Relaxed surfaces of Mg16O15 (Pmmm)

Miller indices refer to the conventional cell with roughly a = 8.8 Å, b = 2.9 Å, c = 13.1 Å. A slab's termination, or an adsorbate's site, needn't be the most stable one. Unless it was free, the lattice is the bulk crystal's, which may come from another functional.

A (001) slab with O added as an adsorbate (Mg64O61), relaxed in r2SCAN with the first 98 atoms held:
125
Lattice="5.9003 0 0 0 17.5892 0 0 0 27.442" pbc="T T F"
Mg 0 0 5.92
Mg 2.95 0 5.92
O 0 0 8.155
O 2.95 0 8.155
Mg 1.475 1.516 8.235
Mg 4.425 1.516 8.235
O 0 2.95 8.237
O 2.95 2.95 8.237
O 0 5.872 8.227
O 2.95 5.872 8.227
O 0 8.795 8.229
O 2.95 8.795 8.229
O 0 11.717 8.227
O 2.95 11.717 8.227
O 0 14.639 8.237
O 2.95 14.639 8.237
Mg 1.475 16.073 8.235
Mg 4.425 16.073 8.235
Mg 1.475 4.416 8.255
Mg 4.425 4.416 8.255
Mg 1.475 7.334 8.263
Mg 4.425 7.334 8.263
Mg 1.475 10.255 8.263
Mg 4.425 10.255 8.263
Mg 1.475 13.174 8.255
Mg 4.425 13.174 8.255
Mg 0 0 10.339
Mg 2.95 0 10.339
O 1.475 1.459 10.332
O 4.425 1.459 10.332
Mg 0 2.94 10.348
Mg 2.95 2.94 10.348
Mg 0 14.65 10.348
Mg 2.95 14.65 10.348
O 1.475 16.13 10.332
O 4.425 16.13 10.332
O 1.475 4.403 10.364
O 4.425 4.403 10.364
Mg 0 5.868 10.357
Mg 2.95 5.868 10.357
O 1.475 7.332 10.37
O 4.425 7.332 10.37
Mg 0 8.795 10.359
Mg 2.95 8.795 10.359
O 1.475 10.258 10.37
O 4.425 10.258 10.37
Mg 0 11.722 10.357
Mg 2.95 11.722 10.357
O 1.475 13.186 10.364
O 4.425 13.186 10.364
O 0 0 12.454
O 2.95 0 12.454
Mg 1.475 1.465 12.461
Mg 4.425 1.465 12.461
O 0 2.928 12.46
O 2.95 2.928 12.46
Mg 1.475 4.397 12.471
Mg 4.425 4.397 12.471
O 0 5.867 12.482
O 2.95 5.867 12.482
Mg 1.475 7.33 12.481
Mg 4.425 7.33 12.481
O 0 8.795 12.489
O 2.95 8.795 12.489
Mg 1.475 10.259 12.481
Mg 4.425 10.259 12.481
O 0 11.722 12.482
O 2.95 11.722 12.482
Mg 1.475 13.192 12.471
Mg 4.425 13.192 12.471
O 0 14.661 12.46
O 2.95 14.661 12.46
Mg 1.475 16.125 12.461
Mg 4.425 16.125 12.461
Mg 0 0 14.583
Mg 2.95 0 14.583
O 1.475 1.463 14.572
O 4.425 1.463 14.572
Mg 0 2.927 14.585
Mg 2.95 2.927 14.585
O 1.475 4.391 14.578
O 4.425 4.391 14.578
Mg 0 5.855 14.594
Mg 2.95 5.855 14.594
O 1.475 7.335 14.61
O 4.425 7.335 14.61
Mg 0 8.795 14.603
Mg 2.95 8.795 14.603
O 1.475 10.254 14.61
O 4.425 10.254 14.61
Mg 0 11.734 14.594
Mg 2.95 11.734 14.594
O 1.475 13.198 14.578
O 4.425 13.198 14.578
Mg 0 14.662 14.585
Mg 2.95 14.662 14.585
O 1.475 16.126 14.572
O 4.425 16.126 14.572
Mg 4.426 7.249 16.634
Mg 1.475 1.464 16.678
Mg 4.425 1.463 16.677
O 0.001 2.914 16.713
O 2.95 2.914 16.713
Mg 1.475 4.381 16.681
Mg 4.425 4.373 16.688
O 2.966 5.83 16.698
O 5.884 5.83 16.697
Mg 1.475 10.3 16.655
Mg 4.425 10.319 16.706
O 0.006 11.748 16.716
O 2.944 11.749 16.716
Mg 1.475 13.216 16.682
Mg 4.425 13.217 16.684
O 0 14.666 16.716
O 2.95 14.666 16.716
Mg 1.475 16.134 16.677
Mg 4.425 16.134 16.677
O 0 17.585 16.713
O 2.95 17.585 16.713
O 2.978 8.833 16.832
O 5.873 8.834 16.834
Mg 1.476 7.233 16.964
O 1.477 7.657 18.958
Mg 3.055 8.586 18.957
Mg 5.796 8.583 18.958
